Relaxed structures: amorphous Hf71Al29 oxynitride with 10% N

A learned potential made each cell by melting and quenching, and DFT then relaxed it at 0 K.

A cell of the glass, with its volume free (Al10Hf25N6O56), relaxed in r2SCAN+rVV10:
97
Lattice="10.5199 0 0 0 10.5199 0 0 0 10.5199" pbc="T T T"
O 2.45 1 0.046
Hf 7.247 0.287 0.051
N 0.989 8.239 0.173
O 3.105 3.301 0.342
O 5.553 3.155 0.376
O 6.169 6.202 0.488
O 8.463 4.345 0.563
O 6.257 9.043 0.592
Hf 4.428 4.871 0.69
O 8.891 9.897 0.821
O 5.281 0.757 0.977
N 10.512 2.136 0.982
O 2.642 5.72 1.213
Al 2.792 7.525 1.201
Hf 9.751 8.102 1.286
O 2.953 9.414 1.461
O 7.674 1.582 1.635
Hf 2.056 2.201 1.658
Hf 9.568 3.795 2.04
O 4.472 7.505 2.037
O 10.366 5.744 2.185
Hf 4.926 9.575 2.237
Hf 9.511 0.709 2.402
Hf 5.768 2.449 2.374
N 5.168 4.627 2.588
Al 1.611 5.591 2.637
Hf 6.226 6.603 2.608
O 8.256 7.324 2.563
O 1.714 7.48 2.733
O 1.228 3.734 2.831
O 10.369 9.402 2.77
O 3.758 2.073 2.873
O 1.231 0.958 3.177
Hf 1.791 9.384 3.35
O 8.135 4.857 3.354
O 5.838 0.553 3.506
Al 9.228 6.249 3.538
O 6.212 8.54 3.457
N 9.389 2.488 3.83
O 3.646 9.983 3.883
O 8.475 0.121 4.076
O 2.525 5.608 4.187
Hf 4.349 4.592 4.522
Hf 0.832 2.567 4.626
N 5.788 2.943 4.609
O 5.525 6.282 4.556
O 10.288 6.583 4.788
Hf 6.862 9.801 4.844
Hf 4.218 1.177 4.854
Hf 7.691 3.648 4.975
Al 1.44 6.765 5.114
O 1.602 8.582 5.24
O 2.977 3.003 5.409
Al 8.978 1.082 5.526
O 0.164 0.927 5.82
O 0.188 3.954 5.79
O 7.359 8.147 6.029
O 7.555 5.172 6.136
O 5.49 0.093 6.166
N 2.82 0.624 6.398
O 8.205 2.39 6.484
Hf 6.218 6.574 6.46
O 8.09 10.46 6.508
O 4.645 5.096 6.655
O 1.848 6.044 6.663
Hf 1.268 9.952 6.787
Al 2.778 2.294 7.104
Al 8.207 8.987 7.381
Hf 0.494 4.605 7.609
O 4.817 7.72 7.625
O 9.895 8.725 7.625
Al 5.606 10.418 7.916
O 9.586 5.922 8.011
O 4.187 2.714 8.092
O 1.457 2.846 8.15
Al 5.171 4.173 8.071
Hf 3.161 6.621 8.103
O 1.994 8.397 8.098
Al 7.833 2.373 8.246
O 6.923 6.564 8.445
O 6.849 3.859 8.49
O 6.888 9.285 8.61
O 0.946 0.147 8.729
O 9.483 3.464 8.669
O 6.297 1.297 8.865
Hf 0.18 7.415 8.944
O 4.208 10.343 9.011
O 1.482 5.804 9.065
O 4.418 5.341 9.164
O 8.718 1.14 9.255
Hf 8.206 5.259 9.358
Hf 0.08 1.834 9.461
Hf 5.737 7.702 9.652
Hf 2.391 9.583 9.853
Hf 4.316 1.783 9.967
O 3.651 7.727 10.022
O 9.038 7.098 10.184

A cell of the glass, with its volume free (Al11Hf26N7O58), relaxed in r2SCAN+rVV10:
102
Lattice="10.5984 0 0 0 10.5984 0 0 0 10.5984" pbc="T T T"
O 0.18 8.567 0.111
Hf 7.824 5.493 0.169
Hf 6.478 9.058 0.249
O 2.399 10.182 0.324
Hf 0.444 6.663 0.463
O 7.026 2.443 0.646
Hf 2.569 3.919 0.657
O 8.613 9.632 0.724
Hf 5.221 1.79 1.003
Hf 0.409 10.297 1.018
O 9.944 1.474 1.213
N 4.793 8.12 1.251
O 2.13 7.624 1.403
O 6.487 0.165 1.643
O 3.739 5.498 1.631
O 9.375 6.931 1.644
O 6.518 4.826 1.684
O 1.656 2.539 1.885
Hf 3.346 9.366 1.931
O 9.015 4.39 2.005
O 1.023 5.171 2.011
O 7.134 8.02 1.965
O 4.009 3.065 2.215
Al 8.698 8.663 2.45
O 4.249 0.516 2.581
Hf 10.402 3.008 2.595
Al 5.003 4.615 2.688
O 10.341 9.279 2.655
O 1.739 10.474 2.7
Al 5.706 7.595 2.823
Al 7.55 3.814 2.948
Hf 2.415 6.342 3.11
Hf 2.715 1.636 3.422
O 8.506 2.308 3.353
Hf 9.654 5.968 3.421
Al 6.295 10.545 3.398
O 5.955 3.458 3.802
O 5.499 6.121 3.767
O 3.087 8.291 3.753
O 7.995 10.105 3.778
O 0.745 7.079 4.002
O 5.677 8.938 4.012
O 0.468 1.702 4.123
O 8.656 7.632 4.072
O 8.012 5.075 4.189
Hf 1.12 9.1 4.187
O 0.011 4.334 4.328
O 3.106 5.129 4.473
O 5.725 0.81 4.839
Hf 9.194 1.027 4.777
O 2.594 10.552 4.997
Al 6.672 5.663 5.122
N 3.353 2.515 5.224
O 10.056 9.678 5.156
Hf 7.984 8.79 5.605
Hf 4.382 9.384 5.599
Hf 5.42 2.622 5.657
Al 10.295 3.737 5.946
O 8.947 2.625 5.993
O 7.015 7.015 6.207
O 8.2 0.176 6.328
O 6.467 4.342 6.274
Hf 2.787 4.355 6.291
O 1.406 8.636 6.436
Hf 2.362 1.263 6.599
N 4.116 7.688 6.606
O 6.231 9.362 6.805
Al 10.587 9.568 6.831
O 0.395 0.66 6.947
N 1.156 3.243 7.011
O 3.971 0.078 7.176
O 9.515 4.781 7.218
O 1.863 5.887 7.31
O 6.452 1.933 7.38
O 4.27 3.64 7.417
Al 2.447 7.551 7.361
O 9.187 8.662 7.363
Al 6.958 0.246 7.553
Hf 7.912 3.46 7.668
Hf 5.729 7.377 7.867
Hf 0.439 5.015 8.587
O 2.281 1.109 8.664
Hf 0.303 1.815 8.733
Al 5.05 4.232 8.947
N 8.946 2.352 8.999
N 4.728 6.003 9.023
O 10.551 6.987 8.979
O 2.596 8.239 9.006
O 6.878 4.41 9.205
Hf 3.479 10.159 9.15
O 7.444 10.32 9.202
O 5.06 8.662 9.309
Hf 9.202 8.565 9.407
O 10.278 0.077 9.588
O 1.134 3.351 9.825
N 7.54 7.39 9.826
O 2.052 5.649 10.136
O 4.9 0.418 10.232
O 9.699 5.114 10.21
O 4.265 3.274 10.258
Hf 3.683 7.039 10.354
Hf 8.359 1.133 10.546

A cell of the glass, with its volume free (Al10Hf25N6O56), relaxed in r2SCAN+rVV10:
97
Lattice="10.3618 0 0 0 10.3618 0 0 0 10.3618" pbc="T T T"
O 3.086 8.72 0.215
Hf 4.679 10.169 0.314
O 5.554 6.071 0.429
Al 9.941 1.633 0.536
O 6.513 3.741 0.552
Hf 1.941 4.613 0.585
O 1.057 2.67 0.738
O 8.05 5.956 0.758
O 0.293 8.569 0.911
O 2.961 0.835 1.138
Hf 9.872 6.635 1.138
Al 1.791 9.673 1.054
Al 6.779 2.154 1.214
O 3.044 6.326 1.305
O 7.464 8.568 1.334
O 8.508 2.119 1.688
Al 6.64 5.191 1.712
O 0.257 0.509 1.943
O 0.575 5.212 2.038
Hf 9.023 9.507 2.176
O 4.872 9.706 2.268
O 2.589 3.62 2.473
Hf 1.637 1.768 2.718
O 5.748 1.999 2.652
O 5.201 4.55 2.69
Al 2.868 7.385 2.671
O 2.17 9.011 2.754
O 8.03 4.571 2.966
O 6.545 6.576 3.036
Al 4.28 3.108 3.052
N 9.396 7.632 3.114
Al 8.734 2.981 3.235
Hf 6.226 8.629 3.261
O 7.605 10.234 3.43
O 0.115 2.98 3.465
O 4.334 7.633 3.639
O 3.506 1.628 3.773
O 1.996 6.5 3.911
Hf 1.323 4.595 4.021
Al 6.362 1.12 4.141
Hf 3.479 9.917 4.21
Hf 4.917 5.701 4.335
Hf 8.149 6.105 4.279
O 7.648 2.353 4.51
O 1.427 0.874 4.589
O 3.629 4.097 4.631
O 10.064 5.599 4.736
Hf 0.407 7.632 4.711
N 5.433 9.98 4.843
O 9.925 9.518 5.063
O 7.12 7.831 5.2
O 2.157 8.642 5.527
N 6.626 5.211 5.559
O 5.342 2.094 5.759
O 1.34 3.647 5.857
Hf 3.068 2.494 5.97
O 4.246 6.477 6.092
O 3.257 0.399 6.155
Hf 6.919 3.256 6.289
O 9.559 7.468 6.422
Hf 8.353 9.243 6.375
Hf 1.059 10.327 6.367
O 8.651 2.419 6.896
Hf 6.12 6.926 6.874
Hf 5.071 0.153 6.957
O 1.674 6.038 7.022
O 7.036 0.362 7.116
Hf 3.009 7.608 7.341
O 4.773 8.594 7.318
N 1.609 1.659 7.498
Hf 0.039 3.106 7.538
O 3.87 3.634 7.485
O 9.402 4.854 7.636
N 9.553 10.336 7.631
Al 2.719 4.886 7.932
O 7.351 8.195 7.894
O 1.309 8.565 8.016
Hf 10.305 6.441 8.061
O 6.5 2.94 8.28
O 6.531 5.813 8.466
Hf 7.953 1.319 8.685
O 4.083 0.735 8.83
N 3.658 6.173 8.827
O 1.574 3.893 8.881
O 9.502 2.439 9.331
Hf 10.211 9.352 9.26
Hf 2.452 1.887 9.408
Hf 5.331 4.344 9.368
O 9.188 7.547 9.462
O 1.169 0.325 9.932
Hf 7.105 7.345 9.888
O 0.751 6.005 9.964
O 5.398 8.428 9.957
O 8.898 0.164 10.349
O 6.413 0.986 10.312
O 3.671 3.494 10.271
Al 4.054 7.138 10.358

A cell of the glass, with its volume free (Al10Hf25N6O56), relaxed in r2SCAN+rVV10:
97
Lattice="10.4181 0 0 0 10.4181 0 0 0 10.4181" pbc="T T T"
O 5.667 0.187 0.003
Hf 7.09 3.985 0.056
Al 8.704 8.254 0.119
O 4.081 8.546 0.107
N 6.915 7.868 0.213
O 0.152 1.702 0.29
O 1.466 6.784 0.528
Al 5.066 1.831 0.577
O 8.862 4.836 0.732
Hf 2.053 2.293 0.922
O 1.204 4.149 1.247
O 3.991 3.29 1.267
Hf 8.839 1.15 1.406
N 7.08 2.338 1.377
O 6.211 5.106 1.381
Al 0.811 8.307 1.401
Hf 5.814 9.121 1.433
O 3.793 6.459 1.503
N 9.436 7.683 1.773
Al 4.483 4.884 1.888
Hf 8.123 5.997 2.277
O 4.793 0.954 2.376
O 10.001 10.128 2.413
O 7.339 10.301 2.432
O 2.091 8.868 2.547
O 1.963 1.243 2.559
Al 0.949 4.811 2.797
O 9.757 2.301 2.908
O 6.954 7.646 2.922
O 4.548 8.795 3.02
O 1.334 6.424 3.248
O 9.666 5.025 3.34
Hf 6.315 1.89 3.355
Hf 3.187 7.223 3.395
Hf 8.598 8.932 3.383
O 3.753 5.129 3.512
Hf 3.325 0.005 3.559
O 7.083 5.279 3.848
Hf 0.269 0.823 3.978
O 1.329 3.879 4.212
O 5.432 3.4 4.373
Al 9.726 3.528 4.387
O 8.003 2.924 4.544
O 9.22 7.44 4.744
O 3.53 1.814 4.78
Hf 6.336 6.897 4.789
O 6.516 0.861 5.046
Hf 3.39 3.797 5.044
N 9.194 10.221 4.984
O 1.732 0.115 5.061
Hf 0.552 6.285 5.196
O 4.421 7.077 5.177
O 1.883 7.864 5.184
Al 6.829 4.047 5.292
O 7.006 8.655 5.33
O 4.015 9.775 5.491
O 10.225 2.186 5.58
O 9.785 4.619 6.025
Hf 8.303 1.433 6.149
O 2.363 5.544 6.142
O 6.983 5.58 6.23
Hf 5.834 9.932 6.433
Hf 8.908 8.709 6.457
Hf 2.725 1.005 6.562
O 2.257 3.067 6.663
Hf 3.201 8.039 6.693
O 6.965 2.951 6.827
O 4.529 4.052 6.954
O 10.223 6.997 7.015
O 7.66 10.274 7.271
O 4.719 1.115 7.524
Hf 0.355 3.106 7.474
Hf 8.595 5.722 7.531
Al 5.486 2.767 7.744
O 7.716 7.573 7.727
N 5.047 8.57 7.826
O 10.327 9.322 7.756
O 2.647 9.726 7.756
O 9.284 1.781 7.982
Hf 3.025 5.058 7.984
O 1.36 1.42 8.139
N 2.313 7.07 8.431
O 9.641 4.393 8.645
Al 0.654 7.917 8.637
O 7.116 5.315 8.913
Hf 6.097 7.126 8.969
Hf 10.34 0.367 9.122
O 1.633 4.152 9.078
Hf 4.108 10.001 9.19
O 4.388 5.906 9.339
O 5.649 2.861 9.498
O 9.66 7.038 9.468
O 0.834 9.129 10.142
O 3.359 1.246 10.246
Hf 0.227 5.293 10.213
Al 3.171 6.995 10.28
O 8.768 10.093 10.326

A cell of the glass, with its volume free (Al10Hf25N6O56), relaxed in r2SCAN+rVV10:
97
Lattice="10.5262 0 0 0 10.5262 0 0 0 10.5262" pbc="T T T"
Hf 5.864 4.516 0.176
O 8.224 9.018 0.172
O 10.21 0.882 0.337
O 4.799 1.03 0.295
O 4.238 5.761 0.613
O 2.901 8.038 0.725
O 0.222 8.924 0.692
O 7.361 3.358 0.815
O 10.31 3.48 0.765
Al 0.711 4.97 0.827
O 7.788 0.931 1.031
Hf 8.501 6.932 1.142
O 2.426 0.135 1.424
Hf 1.22 1.994 1.555
O 2.045 4.215 1.627
Al 1.743 9.054 1.556
Hf 4.812 8.032 1.685
O 10.455 6.17 1.839
O 5.975 9.85 1.801
Hf 9.198 10.183 1.799
O 5.246 3.786 1.925
Hf 4.25 0.674 2.27
O 6.539 7.3 2.33
O 8.152 5.393 2.386
Al 6.908 2.983 2.605
Hf 3.637 4.769 2.591
O 9.083 8.235 2.654
O 0.185 0.57 2.83
O 2.941 2.133 2.789
O 8.625 2.616 3.031
O 3.683 6.72 2.982
O 1.641 8.372 3.257
O 5.827 1.633 3.356
O 0.576 2.945 3.506
N 4.354 9.389 3.467
O 8.266 0.082 3.565
Hf 0.039 7.259 3.65
Hf 9.454 4.324 3.774
Hf 6.502 9.802 3.897
Hf 6.924 6.174 3.966
N 6.726 4.143 4.16
O 3.735 4.011 4.45
O 0.748 5.468 4.432
Hf 9.665 1.441 4.473
Hf 3.39 8.016 4.646
O 8.854 6.23 4.684
Hf 2.199 2.497 4.77
O 7.209 8.211 4.95
O 5.167 6.613 4.973
Hf 5.419 2.972 5.127
O 3.89 1.497 5.343
O 10.367 8.249 5.452
N 9.323 3.32 5.554
O 6.055 0.071 5.653
N 0.936 1.254 5.763
O 2.493 9.502 5.881
O 9.058 0.145 6.005
O 2.69 6.454 6.031
Al 1.45 5.241 6.051
Hf 8.605 7.803 6.259
O 1.938 3.6 6.508
Hf 0.606 9.926 6.475
O 4.526 8.411 6.614
Hf 4.222 10.471 6.661
O 6.595 2.248 6.832
O 5.108 4.334 6.795
Hf 4.561 6.278 6.827
Hf 7.39 0.301 7.244
O 8.394 6.089 7.234
Hf 9.17 4.174 7.276
O 0.308 5.423 7.395
O 8.446 9.033 7.868
O 3.349 1.265 8.02
Hf 1.307 2.053 8.005
Al 6.007 3.415 7.957
O 6.208 6.957 8.014
N 0.554 0.244 8.309
O 0.403 8.13 8.293
N 5.682 10.123 8.292
Al 5.146 8.32 8.549
O 10.006 2.923 8.6
O 3.74 7.063 8.645
O 7.364 4.274 8.692
Al 7.592 6.165 8.835
Al 0.269 6.492 8.796
O 7.912 1.014 9.058
O 4.941 3.253 9.345
Hf 9.961 9.507 9.393
Al 3.793 1.86 9.63
O 9.264 6.356 9.712
O 2.128 2.301 10.041
O 1.448 5.869 9.976
Al 3.041 6.664 10.174
O 5.405 8.511 10.31
Hf 6.506 10.315 10.345
Hf 8.849 2.32 10.4
O 6.931 6.182 10.489

A cell of the glass, with its volume free (Al11Hf26N7O58), relaxed in r2SCAN+rVV10:
102
Lattice="10.5329 0 0 0 10.5329 0 0 0 10.5329" pbc="T T T"
O 7.524 1.195 0.083
O 4.733 1.459 0.074
Al 5.28 7.822 0.248
N 1.711 7.463 0.304
O 1.872 2.033 0.362
O 9.499 6.128 0.435
Hf 2.467 5.542 0.497
O 4.484 6.162 0.503
O 7.066 7.329 0.463
O 0.597 9.967 0.668
O 3.759 3.839 0.792
Hf 7.635 9.729 0.838
Al 10.434 4.876 1.544
O 9.174 8.455 1.532
Hf 2.304 9.075 1.497
O 7.686 4.778 1.597
O 4.189 8.43 1.626
O 10.099 3.108 1.711
Hf 5.541 4.706 1.691
Hf 8.214 2.411 1.95
O 6.148 2.623 1.937
O 8.703 0.469 2.12
Hf 5.063 0.867 2.137
Hf 1.415 2.255 2.28
O 1.627 4.626 2.266
O 3.045 0.574 2.355
Hf 8.057 6.741 2.498
O 6.164 9.758 2.468
O 5.96 6.672 2.597
O 1.081 8.44 2.944
O 9.779 5.679 3.011
Hf 9.931 9.63 3.245
O 0.641 0.794 3.379
Hf 4.935 8.137 3.518
O 4.798 4.468 3.596
O 3.209 6.728 3.556
O 8.267 8.23 3.813
O 8.388 2.833 3.857
O 2.474 2.707 3.978
O 4.955 1.048 4.109
Hf 2.776 4.807 4.091
O 7.544 5.542 4.192
O 3.298 9.224 4.484
O 8.733 0.048 4.656
Hf 2.903 0.723 4.666
Hf 1.737 7.712 4.811
Hf 9.451 5.09 4.94
Al 8.996 1.698 5.02
N 1.064 5.599 5.134
O 5.304 7.027 5.198
Hf 5.921 4.961 5.276
N 0.084 8.79 5.294
O 6.242 9.536 5.719
O 10.113 2.855 5.832
Hf 8.409 8.743 5.77
Hf 5.988 1.097 6.023
O 5.628 3.132 6.042
O 3.647 4.774 6.008
O 9.035 6.724 6.062
O 1.329 0.664 6.155
O 3.922 1.353 6.318
O 7.945 4.542 6.411
O 7.978 1.788 6.483
O 2.51 7.26 6.752
Al 0.377 9.788 6.807
Al 3.915 3.1 6.866
Hf 5.383 8.036 6.929
Al 0.839 2.171 6.951
O 2.11 3.306 7.125
Hf 1.644 5.33 7.114
O 9.171 10.034 7.145
Al 8.854 3.317 7.268
O 5.97 5.845 7.289
Al 7.826 6.193 7.291
O 7.328 7.942 7.407
O 3.911 9.312 7.549
O 10.346 4.356 7.748
N 6.23 0.829 8.134
O 10.468 1.495 8.359
Hf 8.32 0.693 8.511
N 0.912 9.27 8.502
N 4.48 3.346 8.621
O 0.504 6.747 8.569
Hf 2.501 7.951 8.713
O 2.921 1.273 8.773
O 8.168 2.803 8.8
O 8.454 5.768 8.848
Hf 4.894 5.337 8.96
O 2.815 5.669 8.951
O 4.767 7.514 8.993
Hf 4.538 10.511 9.028
Al 10.169 5.361 9.228
Hf 1.287 0.472 9.569
Hf 6.258 2.596 9.559
O 8.793 9.578 9.699
Al 3.395 2.566 10.033
N 6.336 4.563 10.116
O 2.991 9.631 10.11
Hf 10.331 8.203 10.194
O 0.756 4.631 10.417
O 5.812 9.516 10.352
Al 7.734 5.707 10.456
